Relaxed surfaces of NdFTe (P4/nmm)

Miller indices refer to the conventional cell with roughly a = 4.3 Å, c = 7.6 Å. A slab's termination, or an adsorbate's site, needn't be the most stable one. Unless it was free, the lattice is the bulk crystal's, which may come from another functional.

A (001) slab (4 F, 4 Nd and 4 Te atoms), relaxed in r2SCAN+rVV10:
12
Lattice="4.1997 0 0 0 4.1997 0 0 0 28.3881" pbc="T T F"
Te 3.15 3.15 7.671
Nd 1.05 1.05 8.989
F 3.15 1.05 10.444
F 1.05 3.15 10.444
Nd 3.15 3.15 11.903
Te 1.05 1.05 13.102
Te 3.15 3.15 15.286
Nd 1.05 1.05 16.485
F 3.15 1.05 17.945
F 1.05 3.15 17.945
Nd 3.15 3.15 19.399
Te 1.05 1.05 20.717

A (111) slab (10 F, 10 Nd and 10 Te atoms), relaxed in r2SCAN+rVV10:
30
Lattice="5.9393 0 0 2.9696 8.0883 0 0 0 28.2479" pbc="T T F"
Te 2.97 1.88 7.855
Nd 5.939 0.91 8.173
F 4.252 7.026 8.801
F 7.626 7.026 8.801
Te 5.939 4.059 8.88
Nd 2.97 5.038 9.451
Nd 5.939 7.767 10.423
Te 5.939 0.936 11.141
F 4.417 5.901 11.362
F 7.461 5.901 11.362
Te 2.97 2.865 11.722
Nd 5.939 4.014 12.175
Nd 2.97 6.725 13.32
Te 5.939 7.821 13.667
F 4.438 4.817 14.124
F 7.44 4.817 14.124
Te 5.939 1.814 14.581
Nd 2.97 2.91 14.928
Nd 5.939 5.62 16.073
Te 2.97 6.769 16.526
F 1.522 3.734 16.886
F 4.417 3.734 16.886
Te 2.97 0.61 17.107
Nd 5.939 1.868 17.825
Nd 2.97 4.597 18.797
F 1.687 2.608 19.447
F 4.252 2.608 19.447
Te 5.939 5.576 19.368
Nd 2.97 0.637 20.075
Te 2.97 7.755 20.392

A (110) slab (20 F, 20 Nd and 20 Te atoms), relaxed in r2SCAN+rVV10:
60
Lattice="7.5235 0 0 0 11.8785 0 0 0 30.3682" pbc="T T F"
F 0.084 1.481 8.186
F 0.085 10.392 8.19
Te 1.708 5.939 8.621
Te 4.907 3.143 9.047
Te 4.908 8.735 9.05
Te 2.913 -0.001 9.13
Nd 1.552 2.802 9.311
Nd 1.556 9.075 9.314
Nd 6.178 11.877 9.255
Nd 6.143 5.939 9.447
F 0.053 1.449 10.835
F 0.056 10.427 10.839
F 7.503 4.397 10.939
F 7.507 7.483 10.939
Nd 1.567 0 12.212
Te 2.703 2.982 12.217
Nd 5.995 2.957 12.192
Nd 1.463 5.94 12.211
Te 4.777 5.94 12.204
Te 2.712 8.896 12.219
Nd 6.003 8.921 12.198
Te 4.875 11.877 12.219
F 0.014 1.493 13.705
F 7.508 4.481 13.706
F 7.515 7.404 13.71
F 0.022 10.376 13.709
Te 2.682 0.002 15.188
Nd 6.09 -0.001 15.18
Nd 1.434 2.97 15.189
Te 4.841 2.967 15.18
Te 2.668 5.937 15.175
Nd 6.051 5.939 15.183
Nd 1.472 8.909 15.185
Te 4.855 8.911 15.193
F 7.509 1.476 16.663
F 7.502 4.473 16.659
F 0.008 7.444 16.659
F 0.015 10.367 16.662
Te 2.649 2.971 18.149
Te 4.812 5.952 18.15
Nd 1.529 0.012 18.176
Nd 5.957 2.97 18.156
Nd 1.52 5.927 18.17
Te 2.747 8.908 18.164
Nd 6.06 8.909 18.157
Te 4.82 11.866 18.151
F 0.016 7.365 19.429
F 0.02 10.451 19.43
F 7.471 1.521 19.533
F 7.468 4.421 19.529
Nd 1.38 8.909 20.921
Nd 5.971 0.168 21.057
Nd 1.346 2.971 21.114
Nd 5.968 5.773 21.055
Te 4.61 2.97 21.239
Te 2.615 6.113 21.318
Te 2.617 11.705 21.321
Te 5.815 8.909 21.747
F 7.44 1.488 22.182
F 7.438 4.456 22.178

A (212) slab (14 F, 14 Nd and 14 Te atoms), relaxed in r2SCAN+rVV10:
42
Lattice="8.6163 0 0 -2.047 9.165 0 0 0 27.4156" pbc="T T F"
Te -1.173 7.885 7.623
Nd 7.5 0.975 8.423
F 3.873 8.051 8.467
F 5.158 1.321 9.169
Te 7.351 4.03 9.197
Nd 1.635 8.618 9.319
Te 1.786 1.912 9.509
Nd 5.364 6.493 9.752
F 3.903 4.515 10.067
F 2.86 6.917 10.693
Nd 1.674 4.661 11.001
Te -0.37 7.108 11.241
Te 7.426 0.185 11.286
Nd 5.269 2.684 11.277
F 4.004 0.386 11.587
F 2.971 3.093 12.458
Nd 1.695 0.877 12.616
Te 5.34 5.533 12.784
Te -0.372 3.284 12.979
Nd 3.235 7.925 13.107
F 1.973 5.723 13.294
F 0.93 8.396 14.122
Nd -0.332 6.195 14.309
Te 5.323 1.671 14.436
Te 6.179 8.586 14.631
Nd 3.255 4.077 14.8
F 1.979 1.862 14.958
F 0.946 4.569 15.829
Nd -0.318 2.27 16.138
Te 6.141 4.769 16.129
Te 3.273 7.012 16.175
Nd 3.276 0.293 16.415
F 0.043 7.202 16.723
F 1.048 0.44 17.348
Nd 6.156 7.627 17.663
Te 3.165 3.042 17.906
Nd 1.268 5.501 18.097
Te 6.216 0.924 18.219
F -0.207 3.633 18.247
F -0.97 6.069 18.949
Nd 6.067 3.98 18.993
Te 4.076 6.234 19.792

A (313) slab (18 F, 18 Nd and 18 Te atoms), relaxed in r2SCAN+rVV10:
54
Lattice="8.6163 0 0 -2.047 13.1219 0 0 0 27.1025" pbc="T T F"
Te -0.93 11.328 7.547
F 4.14 11.422 8.365
Nd 7.635 0.272 8.725
Te 7.464 7.134 8.787
Nd 1.845 11.692 9.324
Nd 5.728 9.65 9.376
F 5.25 0.492 9.465
F 3.536 6.584 9.531
Te 7.391 3.174 9.837
F 2.876 9.532 9.753
Te 1.905 0.993 9.943
Nd 1.707 7.563 10.542
Nd 5.345 5.516 10.668
F 3.92 3.53 10.82
Te -0.205 10.065 11.133
Te 5.412 12.149 11.447
Nd 5.289 1.577 11.728
Nd 1.649 3.556 11.726
F 2.084 12.33 11.754
F 2.779 5.778 11.879
Te -0.419 5.936 12.327
Te 5.164 8.276 12.256
F 1.926 8.337 12.943
Nd -0.304 12.765 12.868
F 2.989 1.86 12.985
Nd 3.268 10.636 13.195
Te 8.199 1.938 13.456
Te 5.368 4.211 13.646
Nd -0.365 8.635 13.907
F 1.961 4.289 14.117
Nd 3.207 6.505 14.234
F 0.978 10.934 14.16
Te 5.37 0.213 14.775
Te 6.356 10.995 14.846
F 2.171 0.371 15.223
F 0.819 6.941 15.348
Nd 3.302 2.593 15.376
Nd -0.339 4.572 15.375
Te 6.108 7.121 15.656
Te 3.108 9.206 15.97
F 1.03 2.618 16.283
Nd 8.222 0.633 16.435
Nd 1.196 11.707 16.56
Te 3.045 5.156 17.159
Te 6.176 2.975 17.266
F 0.028 9.739 17.35
F -0.299 5.656 17.638
F -0.633 12.687 17.572
Nd 5.792 9.621 17.727
Nd 1.058 7.579 17.778
Te 4.056 12.137 18.316
Nd 5.931 5.876 18.378
F 7.38 7.848 18.738
Te 3.833 7.943 19.556

A (310) slab (16 F, 16 Nd and 16 Te atoms), relaxed in r2SCAN+rVV10 with the first 20 atoms held:
48
Lattice="7.5235 0 0 0 13.2806 0 0 0 26.1445" pbc="T T F"
F 0 1.328 11.08
F 0 7.968 11.08
Nd 1.475 5.976 11.744
Te 4.851 5.976 11.744
Te 2.672 12.617 11.744
Nd 6.048 12.617 11.744
F 0 3.984 12.408
F 0 10.624 12.408
Nd 1.475 1.992 13.072
Te 4.851 1.992 13.072
Te 2.672 8.632 13.072
Nd 6.048 8.632 13.072
F 0 0 13.736
F 0 6.64 13.736
Te 2.672 4.648 14.4
Nd 6.048 4.648 14.4
Nd 1.475 11.289 14.4
Te 4.851 11.289 14.4
F 0 2.656 15.064
F 0 9.296 15.064
F 5.223 8.746 7.23
Te 1.632 11.209 7.395
Nd 4.607 10.949 7.596
F 7.443 2.306 8.654
F 5.746 4.925 8.653
Te 4.775 0.485 8.763
Nd 4.985 7.068 8.835
Te 1.968 7.169 8.775
Nd 1.402 0.632 9.188
F 0.053 12.026 10.084
Nd 5.93 3.17 10.181
Te 2.614 3.34 10.303
Nd 1.361 9.907 10.416
Te 4.842 9.886 10.361
Nd 6.162 0.717 15.728
Te 2.681 0.739 15.783
Te 4.909 7.285 15.841
Nd 1.593 7.455 15.963
F 7.47 11.879 16.06
Nd 6.122 9.993 16.956
Nd 2.538 3.556 17.31
Te 5.556 3.456 17.369
Te 2.749 10.139 17.382
F 1.777 5.7 17.491
F 0.081 8.319 17.491
Nd 2.916 12.956 18.548
Te 5.892 12.696 18.75
F 2.301 1.879 18.914

A (320) slab (18 F, 18 Nd and 18 Te atoms), relaxed in r2SCAN+rVV10:
54
Lattice="7.5235 0 0 0 15.1422 0 0 0 25.4207" pbc="T T F"
Te 1.963 8.352 7.488
Nd 4.966 8.166 7.769
Te 5.639 11.236 7.807
F 5.709 6.041 7.896
F 7.349 0.617 8.121
F 7.369 3.444 8.532
Nd 1.27 11.194 8.542
Te 2.544 14.013 8.611
Nd 5.854 14.321 8.99
Te 4.498 1.935 9.367
Nd 1.245 1.905 9.493
Nd 5.912 4.633 9.794
Te 2.397 4.976 9.926
F 0.121 9.691 9.994
F 7.452 12.538 10.206
F 7.403 0.211 10.718
Te 4.989 7.786 10.684
Nd 1.489 7.839 10.778
F 7.369 3.003 11.199
Te 2.788 10.74 11.205
Nd 6.006 10.781 11.289
Nd 1.449 13.693 11.748
Te 4.697 13.663 11.81
F 0.135 6.288 12.063
Nd 5.918 1.42 12.439
Te 2.581 1.428 12.51
F 0.003 9.067 12.56
Te 4.942 4.396 12.911
F 7.52 11.9 12.861
Nd 1.605 4.404 12.982
F 7.389 14.678 13.358
Te 2.826 7.303 13.611
Nd 6.074 7.273 13.673
Nd 1.517 10.185 14.132
F 0.154 2.82 14.221
Te 4.735 10.226 14.215
Nd 6.034 13.127 14.643
F 0.12 5.613 14.702
Te 2.534 13.18 14.737
F 0.071 8.428 15.215
F 7.403 11.276 15.426
Te 5.127 0.848 15.495
Nd 1.611 1.191 15.627
Nd 6.278 3.919 15.928
Te 3.026 3.889 16.053
Nd 1.67 6.645 16.43
Te 4.979 6.953 16.81
F 0.154 2.38 16.889
Nd 6.253 9.772 16.878
F 0.175 5.207 17.3
F 1.814 14.925 17.525
Te 1.885 9.731 17.614
Nd 2.557 12.8 17.651
Te 5.561 12.615 17.933
